Relaxed structures: Cmc21 Al4CO4(110) on I-42d CuGaS2(103)

2 cells of Al4CO4(110) on 2 of CuGaS2(103), with [1-10] along [010]; the film is strained by +5.0% and +3.5% in the plane and −3.3% along its normal. The learned potential PET-MAD placed the film on the substrate, for up to three pairs of terminations. DFT then relaxed up to 6 Å on each side of the interface, with the rest of the substrate held and the rest of the film rigid, and the same atoms of each slab alone.

The interface (64 Al, 16 C, 32 Cu, 32 Ga, 64 O and 64 S atoms), relaxed in r2SCAN+rVV10:
272
Lattice="5.3055 0 0 0 19.0472 0 0 0 56" pbc="T T F"
S 3.676 8.848 7.02
S 1.023 18.371 7.02
Cu 2.532 0.661 7.647
S 3.888 5.256 7.638
Cu 5.185 10.185 7.647
S 1.235 14.78 7.638
Cu 4.878 7.234 8.04
Cu 2.226 16.758 8.04
Ga 4.896 3.707 8.724
Ga 2.243 13.23 8.724
S 4.034 1.616 8.806
S 1.381 11.139 8.806
Ga 2.722 9.225 8.996
Ga 0.069 18.748 8.996
S 1.332 7.414 9.428
S 3.985 16.937 9.428
Cu 2.847 5.596 9.633
Cu 0.194 15.12 9.633
S 1.325 3.845 10.164
S 3.978 13.369 10.164
Cu 2.58 1.969 10.565
Cu 5.233 11.492 10.565
S 1.306 0.111 10.913
S 3.959 9.635 10.913
Ga 0.02 7.828 11.25
Ga 2.673 17.352 11.25
S 3.961 6.007 11.613
S 1.308 15.53 11.613
Ga 0.003 4.203 12.017
Ga 2.655 13.726 12.017
S 3.979 2.358 12.36
S 1.326 11.881 12.36
Cu 0 0.533 12.726
Cu 2.653 10.057 12.726
S 1.329 8.23 13.09
S 3.982 17.754 13.09
Cu 2.653 6.403 13.454
Cu 0 15.927 13.454
S 1.326 4.579 13.82
S 3.979 14.102 13.82
Ga 2.653 2.75 14.183
Ga 0 12.274 14.183
S 1.324 0.923 14.547
S 3.977 10.447 14.547
Ga 0 8.62 14.912
Ga 2.653 18.144 14.912
S 3.979 6.791 15.274
S 1.326 16.315 15.274
Cu 0 4.967 15.64
Cu 2.653 14.49 15.64
S 3.982 3.14 16.004
S 1.329 12.664 16.004
Cu 0 1.313 16.369
Cu 2.653 10.837 16.369
S 1.326 9.012 16.734
S 3.979 18.536 16.734
Ga 2.653 7.183 17.097
Ga 0 16.707 17.097
S 1.324 5.357 17.462
S 3.977 14.88 17.462
Ga 2.653 3.53 17.826
Ga 0 13.054 17.826
S 1.326 1.701 18.189
S 3.979 11.225 18.189
Cu 0 9.4 18.554
Cu 2.653 18.924 18.554
S 3.982 7.573 18.919
S 1.329 17.097 18.919
Cu 0 5.747 19.283
Cu 2.653 15.27 19.283
S 3.979 3.922 19.648
S 1.326 13.446 19.648
Ga 0 2.093 20.011
Ga 2.653 11.617 20.011
S 3.977 0.267 20.376
S 1.324 9.79 20.376
Ga 2.653 7.963 20.74
Ga 0 17.487 20.74
S 1.326 6.135 21.103
S 3.979 15.658 21.103
Cu 2.653 4.31 21.468
Cu 0 13.834 21.468
S 1.329 2.483 21.833
S 3.982 12.007 21.833
Cu 2.653 0.657 22.197
Cu 0 10.18 22.197
S 3.979 8.356 22.563
S 1.326 17.879 22.563
Ga 0 6.527 22.926
Ga 2.653 16.05 22.926
S 3.977 4.7 23.29
S 1.324 14.224 23.29
Ga 0 2.873 23.654
Ga 2.653 12.397 23.654
S 3.979 1.045 24.017
S 1.326 10.568 24.017
Cu 2.736 8.812 24.421
Cu 0.014 18.285 24.386
S 1.401 6.976 24.711
S 3.965 16.471 24.738
Cu 5.229 14.599 25.041
Cu 2.635 5.113 25.071
S 3.963 12.751 25.449
S 1.371 3.264 25.454
Ga 2.698 1.452 25.892
Ga 0.018 10.928 25.905
S 1.294 18.711 26.231
S 3.994 9.099 26.303
Ga 2.636 16.919 26.547
Ga 0.175 7.348 26.593
S 4.214 5.458 26.693
S 1.261 15.077 26.828
Cu 2.256 13.045 26.944
Cu 0.056 3.572 27.296
S 4.047 1.771 27.729
S 1.208 11.286 27.843
Cu 0.05 18.945 28.135
Cu 2.629 9.454 28.182
Ga 5.046 15.374 28.439
S 3.835 17.256 28.432
Ga 3.057 5.9 28.504
S 1.431 7.525 28.553
S 3.679 13.541 28.633
S 1.706 4.057 28.916
Ga 4.806 11.742 29.513
Ga 2.735 2.091 29.608
S 0.917 0.849 30.034
O 4.278 5.68 30
S 4.053 9.772 30.001
O 0.045 15.199 30.293
Al 3.069 4.63 30.818
Al 3.881 14.231 30.841
Al 0.351 6.635 30.962
O 3.619 2.944 31.137
O 4.496 12.598 31.243
Al 1.048 16.219 31.348
O 1.423 8.273 31.565
C 1.814 5.605 31.821
O 4.364 7.565 31.836
O 1.982 17.759 31.846
C 2.534 15.058 31.908
O 4.92 17.235 31.87
Al 5.255 9.153 31.962
Al 0.528 18.806 32.058
Al 2.679 7.276 32.354
Al 3.321 16.761 32.449
Al 3.995 2.489 32.89
Al 4.212 12.023 32.933
Al 1.419 4.4 33.196
Al 1.722 13.912 33.217
C 5.011 0.856 33.463
O 2.29 2.806 33.503
O 4.989 3.885 33.547
C 5.026 10.329 33.499
O 2.464 12.286 33.465
O 5.242 13.422 33.566
O 3.052 7.64 34.092
O 3.347 17.138 34.169
Al 1.248 11.22 34.441
Al 1.188 1.71 34.474
Al 3.843 9.233 34.619
Al 3.896 18.803 34.636
O 1.501 5.236 34.793
O 1.59 14.832 34.77
O 2.351 0.548 35.164
O 2.369 10.09 35.195
Al 5.276 4.441 35.297
Al 0.075 14.005 35.295
Al 2.626 6.466 35.431
Al 2.697 16.026 35.456
O 0.598 2.791 35.827
O 0.677 12.335 35.818
C 4.182 5.6 36.35
O 1.543 7.591 36.411
O 4.099 8.685 36.383
C 4.182 15.123 36.35
O 1.543 17.114 36.411
O 4.099 18.209 36.383
Al 2.341 9.212 36.763
Al 2.341 18.736 36.763
Al 5.122 7.255 36.931
Al 5.122 16.779 36.931
Al 0.766 2.493 37.587
Al 0.766 12.017 37.587
Al 3.544 4.452 37.761
Al 3.544 13.976 37.761
O 4.346 2.831 38.11
O 1.785 3.925 38.137
O 4.346 12.354 38.11
O 1.785 13.449 38.137
C 1.703 0.84 38.172
C 1.703 10.364 38.172
O 5.235 7.596 38.689
O 5.235 17.12 38.689
Al 3.215 1.726 39.084
Al 3.215 11.25 39.084
Al 0.546 9.247 39.238
Al 0.546 18.771 39.238
O 3.522 5.322 39.337
O 3.522 14.846 39.337
O 4.347 0.555 39.78
O 4.347 10.079 39.78
Al 2.02 4.482 39.877
Al 2.02 14.006 39.877
Al 4.66 6.487 40.031
Al 4.66 16.011 40.031
O 2.639 2.833 40.425
O 2.639 12.357 40.425
C 0.866 5.6 40.945
C 0.866 15.123 40.945
O 3.532 7.591 41.006
O 0.782 8.685 40.978
O 3.532 17.114 41.006
O 0.782 18.209 40.978
Al 4.33 9.212 41.358
Al 4.33 18.736 41.358
Al 1.805 7.255 41.526
Al 1.805 16.779 41.526
Al 2.755 2.493 42.182
Al 2.755 12.017 42.182
Al 0.227 4.452 42.356
Al 0.227 13.976 42.356
O 1.029 2.831 42.705
O 3.773 3.925 42.732
O 1.029 12.354 42.705
O 3.773 13.449 42.732
C 3.691 0.84 42.767
C 3.691 10.364 42.767
O 1.919 7.596 43.284
O 1.919 17.12 43.284
Al 5.199 1.731 43.684
Al 5.199 11.255 43.684
Al 2.539 9.241 43.847
Al 2.539 18.765 43.847
O 0.211 5.319 43.932
O 0.211 14.843 43.932
O 1.027 0.558 44.371
O 1.027 10.082 44.371
Al 4.011 4.498 44.484
Al 4.011 14.021 44.484
Al 1.333 6.506 44.638
Al 1.333 16.03 44.638
O 4.598 2.84 45.01
O 4.598 12.363 45.01
C 2.846 5.611 45.587
O 0.177 7.586 45.554
O 2.725 8.658 45.58
C 2.846 15.135 45.587
O 0.177 17.11 45.554
O 2.725 18.182 45.58
Al 0.972 9.173 45.935
Al 0.972 18.697 45.935
Al 3.797 7.267 46.241
Al 3.797 16.79 46.241
Al 4.807 2.568 46.784
Al 2.113 4.322 46.778
Al 4.807 12.092 46.784
Al 2.113 13.846 46.778
C 0.375 0.868 47.322
O 3.042 2.861 47.258
O 0.55 3.876 47.276
C 0.375 10.391 47.322
O 3.042 12.385 47.258
O 0.55 13.399 47.276
O 4.028 7.752 47.876
O 4.028 17.276 47.876
Al 2.01 1.579 48.018
Al 2.01 11.102 48.018
Al 4.352 9.369 48.276
Al 4.352 18.892 48.276
O 3.092 0.734 49.005
O 3.092 10.257 49.005

The strained slab of Cmc21 Al4CO4(110) alone (64 Al, 16 C and 64 O atoms), relaxed in r2SCAN+rVV10:
144
Lattice="5.3055 0 0 0 19.0472 0 0 0 32" pbc="T T F"
O 4.791 5.459 6.553
O 4.791 14.982 6.553
Al 3.527 4.575 7.283
Al 3.527 14.098 7.283
Al 0.555 6.308 7.546
Al 0.555 15.831 7.546
O 3.837 2.958 7.682
O 3.837 12.481 7.682
C 2.201 5.62 8.233
C 2.201 15.143 8.233
O 4.834 7.612 8.283
O 2.027 8.646 8.289
O 4.834 17.135 8.283
O 2.027 18.169 8.289
Al 3.066 7.327 8.771
Al 0.46 9.069 8.789
Al 3.066 16.851 8.771
Al 0.46 18.593 8.789
Al 4.08 2.493 9.325
Al 4.08 12.016 9.325
Al 1.604 4.402 9.63
Al 1.605 13.925 9.63
C 5.03 0.841 9.972
O 2.394 2.816 10.014
O 5.151 3.895 9.975
C 5.03 10.365 9.972
O 2.393 12.339 10.015
O 5.152 13.416 9.975
O 3.277 7.592 10.545
O 3.277 17.116 10.545
Al 1.233 1.736 10.928
Al 1.233 11.259 10.928
Al 3.858 9.252 11.074
Al 3.858 18.776 11.074
O 1.553 5.308 11.19
O 1.554 14.831 11.191
O 2.352 0.54 11.619
O 2.352 10.063 11.619
Al 0.037 4.475 11.717
Al 0.037 13.998 11.717
Al 2.686 6.484 11.879
Al 2.686 16.008 11.879
O 0.641 2.823 12.274
O 0.641 12.347 12.274
C 4.192 5.596 12.792
O 4.108 8.682 12.824
C 4.192 15.12 12.792
O 4.108 18.206 12.824
O 1.553 7.587 12.853
O 1.553 17.111 12.853
Al 2.351 9.209 13.205
Al 2.351 18.732 13.205
Al 5.132 7.252 13.373
Al 5.132 16.775 13.373
Al 0.776 2.49 14.029
Al 0.776 12.014 14.029
Al 3.553 4.449 14.202
Al 3.553 13.972 14.202
C 1.712 0.837 14.614
O 4.356 2.827 14.552
O 1.795 3.922 14.579
C 1.712 10.36 14.614
O 4.356 12.351 14.552
O 1.795 13.446 14.579
O 5.245 7.593 15.131
O 5.245 17.116 15.131
Al 3.225 1.722 15.526
Al 3.225 11.246 15.526
Al 0.555 9.244 15.68
Al 0.555 18.767 15.68
O 3.532 5.319 15.779
O 3.532 14.843 15.779
O 4.356 0.552 16.222
O 4.356 10.075 16.222
Al 2.03 4.479 16.319
Al 2.03 14.002 16.319
Al 4.67 6.484 16.473
Al 4.67 16.007 16.473
O 2.648 2.83 16.867
O 2.648 12.354 16.867
C 0.875 5.596 17.387
O 3.541 7.587 17.448
O 0.791 8.682 17.419
C 0.875 15.12 17.387
O 3.541 17.111 17.448
O 0.791 18.206 17.419
Al 4.34 9.209 17.8
Al 4.34 18.732 17.8
Al 1.815 7.252 17.968
Al 1.815 16.775 17.968
Al 2.764 2.49 18.624
Al 2.764 12.014 18.624
Al 0.236 4.449 18.798
Al 0.236 13.972 18.798
O 1.039 2.827 19.147
O 1.039 12.351 19.147
C 3.701 0.837 19.209
O 3.783 3.922 19.174
C 3.701 10.36 19.209
O 3.783 13.446 19.174
O 1.928 7.593 19.726
O 1.928 17.116 19.726
Al 5.209 1.728 20.126
Al 5.209 11.251 20.126
Al 2.549 9.238 20.288
Al 2.549 18.761 20.288
O 0.221 5.316 20.374
O 0.221 14.839 20.374
O 1.037 0.554 20.813
O 1.037 10.078 20.813
Al 4.021 4.494 20.925
Al 4.021 14.018 20.925
Al 1.343 6.503 21.079
Al 1.343 16.027 21.079
O 4.607 2.836 21.452
O 4.607 12.36 21.452
C 2.856 5.608 22.028
O 0.187 7.582 21.996
O 2.735 8.655 22.022
C 2.856 15.131 22.028
O 0.187 17.106 21.996
O 2.735 18.178 22.022
Al 0.982 9.17 22.377
Al 0.982 18.694 22.377
Al 3.807 7.263 22.683
Al 3.807 16.787 22.683
Al 4.817 2.565 23.226
Al 2.123 4.319 23.22
Al 4.817 12.088 23.226
Al 2.123 13.843 23.22
O 3.052 2.858 23.7
O 0.559 3.872 23.718
O 3.052 12.382 23.7
O 0.559 13.396 23.718
C 0.385 0.864 23.764
C 0.385 10.388 23.764
O 4.037 7.748 24.318
O 4.037 17.272 24.318
Al 2.02 1.575 24.46
Al 2.02 11.099 24.46
Al 4.361 9.365 24.718
Al 4.361 18.889 24.718
O 3.102 0.73 25.446
O 3.102 10.254 25.446

The interface (64 Al, 16 C, 32 Cu, 32 Ga, 64 O and 64 S atoms), relaxed in r2SCAN+rVV10:
272
Lattice="5.3055 0 0 0 19.0472 0 0 0 56" pbc="T T F"
S 3.842 0.803 6.928
S 1.189 10.327 6.928
S 1.322 6.67 7.747
S 3.975 16.194 7.747
Ga 2.185 8.774 7.943
Ga 4.838 18.298 7.943
S 1.344 3.039 8.653
S 3.997 12.563 8.653
Ga 2.302 5.022 8.849
Ga 4.955 14.546 8.849
Cu 2.83 1.152 8.894
Cu 0.177 10.675 8.894
S 3.956 8.917 9.379
S 1.304 18.44 9.379
Cu 0.097 7.101 9.653
Cu 2.75 16.625 9.653
S 4.076 5.278 10.173
S 1.424 14.801 10.173
Ga 0.002 3.321 10.453
Ga 2.654 12.845 10.453
S 3.947 1.549 10.861
S 1.295 11.072 10.861
Ga 2.679 9.28 11.231
Ga 0.026 18.803 11.231
S 1.323 7.458 11.573
S 3.976 16.982 11.573
Cu 2.633 5.607 11.926
Cu 5.286 15.131 11.926
S 1.314 3.783 12.31
S 3.967 13.306 12.31
Cu 2.653 1.97 12.685
Cu 0 11.493 12.685
S 1.326 0.145 13.05
S 3.979 9.669 13.05
Ga 0 7.84 13.413
Ga 2.653 17.364 13.413
S 3.977 6.013 13.778
S 1.324 15.537 13.778
Ga 0 4.187 14.142
Ga 2.653 13.71 14.142
S 3.979 2.358 14.505
S 1.326 11.881 14.505
Cu 0 0.533 14.87
Cu 2.653 10.057 14.87
S 1.329 8.23 15.235
S 3.982 17.754 15.235
Cu 2.653 6.403 15.599
Cu 0 15.927 15.599
S 1.326 4.579 15.965
S 3.979 14.102 15.965
Ga 2.653 2.75 16.328
Ga 0 12.274 16.328
S 1.324 0.923 16.692
S 3.977 10.447 16.692
Ga 0 8.62 17.056
Ga 2.653 18.144 17.056
S 3.979 6.791 17.419
S 1.326 16.315 17.419
Cu 0 4.967 17.785
Cu 2.653 14.49 17.785
S 3.982 3.14 18.149
S 1.329 12.664 18.149
Cu 0 1.313 18.513
Cu 2.653 10.837 18.513
S 1.326 9.012 18.879
S 3.979 18.536 18.879
Ga 2.653 7.183 19.242
Ga 0 16.707 19.242
S 1.324 5.357 19.606
S 3.977 14.88 19.606
Ga 2.653 3.53 19.97
Ga 0 13.054 19.97
S 1.326 1.701 20.333
S 3.979 11.225 20.333
Cu 0 9.4 20.699
Cu 2.653 18.924 20.699
S 3.982 7.573 21.063
S 1.329 17.097 21.063
Cu 0 5.747 21.427
Cu 2.653 15.27 21.427
S 3.979 3.922 21.793
S 1.326 13.446 21.793
Ga 0 2.093 22.156
Ga 2.653 11.617 22.156
S 3.977 0.267 22.52
S 1.324 9.79 22.52
Ga 2.653 7.963 22.885
Ga 0 17.487 22.885
S 1.326 6.135 23.247
S 3.979 15.658 23.247
Cu 2.653 4.31 23.613
Cu 0 13.834 23.613
S 1.329 2.483 23.977
S 3.982 12.007 23.977
Cu 2.653 0.657 24.342
Cu 0 10.18 24.342
S 3.926 8.364 24.727
S 1.368 17.882 24.708
Ga 5.23 6.507 25.002
Ga 2.708 16.068 25.101
S 3.959 4.665 25.419
S 1.379 14.215 25.367
Ga 0.027 2.855 25.832
Ga 2.643 12.381 25.788
S 4.019 1.039 26.201
S 1.263 10.578 26.179
Cu 2.501 8.692 26.482
Cu 0.221 18.402 26.67
S 4.261 16.46 26.764
S 1.139 6.893 26.885
Cu 2.485 5.026 27.071
Cu 0.086 14.528 27.21
S 3.949 12.785 27.614
S 1.262 3.237 27.719
Ga 5.227 10.922 28.01
Ga 2.784 1.513 28.108
S 3.769 9.136 28.352
S 1.8 18.502 28.387
Ga 4.834 7.08 28.483
Ga 3.243 16.544 28.752
S 1.627 15.015 28.861
S 3.439 5.434 29.088
Cu 2.258 12.859 29.107
Cu 0.218 0.401 29.46
Cu 5.247 3.985 29.582
Cu 2.553 10.202 29.822
S 4.171 2.029 29.896
S 0.758 11.476 30.002
O 4.52 16.844 30.135
O 0.389 7.243 30.159
Al 1.775 6.187 30.684
Al 0.719 15.762 30.805
O 0.934 4.73 31.235
Al 4.478 7.971 31.259
O 0.17 14.252 31.38
Al 3.594 17.796 31.377
O 2.984 10.235 31.835
O 2.666 0.339 31.895
C 2.797 7.302 31.89
C 2.093 16.671 31.915
O 0.162 9.238 31.977
O 5.031 18.753 31.978
Al 4.146 1.31 32.154
Al 4.589 10.841 32.16
Al 1.91 8.976 32.475
Al 1.356 18.345 32.543
Al 0.602 4.207 32.912
Al 0.424 13.736 33.001
Al 3.149 6.07 33.301
Al 2.911 15.558 33.274
C 4.904 2.52 33.502
O 2.301 4.486 33.585
O 4.886 5.566 33.645
C 4.933 12.022 33.621
O 2.169 13.952 33.589
O 4.674 15.088 33.697
O 1.527 9.286 34.2
O 1.29 18.806 34.245
Al 3.416 3.378 34.539
Al 3.379 12.91 34.539
Al 0.723 1.421 34.711
Al 0.787 10.921 34.723
O 3.01 16.514 34.833
O 3.091 6.92 34.882
O 2.259 2.219 35.249
O 2.276 11.741 35.286
Al 4.625 6.112 35.392
Al 4.518 15.682 35.391
Al 1.972 8.139 35.546
Al 1.913 17.689 35.55
O 4.004 4.455 35.912
O 3.927 14.011 35.928
C 0.423 7.272 36.444
C 0.423 16.795 36.444
O 0.507 0.834 36.477
O 3.063 9.262 36.505
O 0.507 10.357 36.477
O 3.063 18.786 36.505
Al 2.264 1.361 36.858
Al 2.264 10.884 36.858
Al 4.789 8.927 37.025
Al 4.789 18.451 37.025
Al 3.84 4.165 37.681
Al 3.84 13.689 37.681
Al 1.062 6.124 37.855
Al 1.062 15.647 37.855
O 0.26 4.503 38.204
O 2.821 5.597 38.231
O 0.26 14.026 38.204
O 2.821 15.121 38.231
C 2.903 2.512 38.266
C 2.903 12.036 38.266
O 4.676 9.268 38.783
O 4.676 18.792 38.783
Al 1.391 3.398 39.179
Al 1.391 12.921 39.179
Al 4.06 1.395 39.333
Al 4.06 10.919 39.333
O 1.083 6.994 39.431
O 1.083 16.518 39.431
O 0.259 2.227 39.874
O 0.259 11.751 39.874
Al 2.586 6.154 39.971
Al 2.586 15.678 39.971
Al 5.251 8.159 40.125
Al 5.251 17.683 40.125
O 1.967 4.505 40.519
O 1.967 14.029 40.519
C 3.74 7.272 41.04
C 3.74 16.795 41.04
O 3.824 0.834 41.072
O 1.074 9.262 41.1
O 3.824 10.357 41.072
O 1.074 18.786 41.1
Al 0.276 1.361 41.453
Al 0.276 10.884 41.453
Al 2.8 8.927 41.62
Al 2.8 18.451 41.62
Al 1.851 4.165 42.277
Al 1.851 13.689 42.277
Al 4.379 6.124 42.45
Al 4.379 15.647 42.45
O 3.577 4.503 42.799
O 0.832 5.597 42.826
O 3.577 14.026 42.799
O 0.832 15.121 42.826
C 0.914 2.512 42.861
C 0.914 12.036 42.861
O 2.687 9.268 43.379
O 2.687 18.792 43.379
Al 4.712 3.403 43.779
Al 4.712 12.927 43.779
Al 2.067 1.389 43.941
Al 2.067 10.913 43.941
O 4.395 6.991 44.026
O 4.395 16.515 44.026
O 3.579 2.23 44.465
O 3.579 11.753 44.465
Al 0.594 6.17 44.578
Al 0.594 15.693 44.578
Al 3.273 8.178 44.732
Al 3.273 17.702 44.732
O 0.008 4.511 45.105
O 0.008 14.035 45.105
O 4.429 9.258 45.648
O 4.429 18.781 45.648
O 1.88 0.807 45.674
C 1.76 7.283 45.681
O 1.88 10.33 45.674
C 1.76 16.807 45.681
Al 3.634 1.322 46.029
Al 3.634 10.845 46.029
Al 0.808 8.938 46.335
Al 0.808 18.462 46.335
Al 5.104 4.24 46.878
Al 2.493 5.995 46.872
Al 5.104 13.764 46.878
Al 2.493 15.518 46.872
C 4.23 2.54 47.417
O 1.563 4.533 47.352
O 4.056 5.548 47.37
C 4.23 12.063 47.417
O 1.563 14.057 47.352
O 4.056 15.071 47.37
O 0.578 9.424 47.97
O 0.578 18.948 47.97
Al 2.596 3.251 48.112
Al 2.596 12.774 48.112
Al 0.254 1.517 48.37
Al 0.254 11.041 48.37
O 1.514 2.405 49.099
O 1.514 11.929 49.099
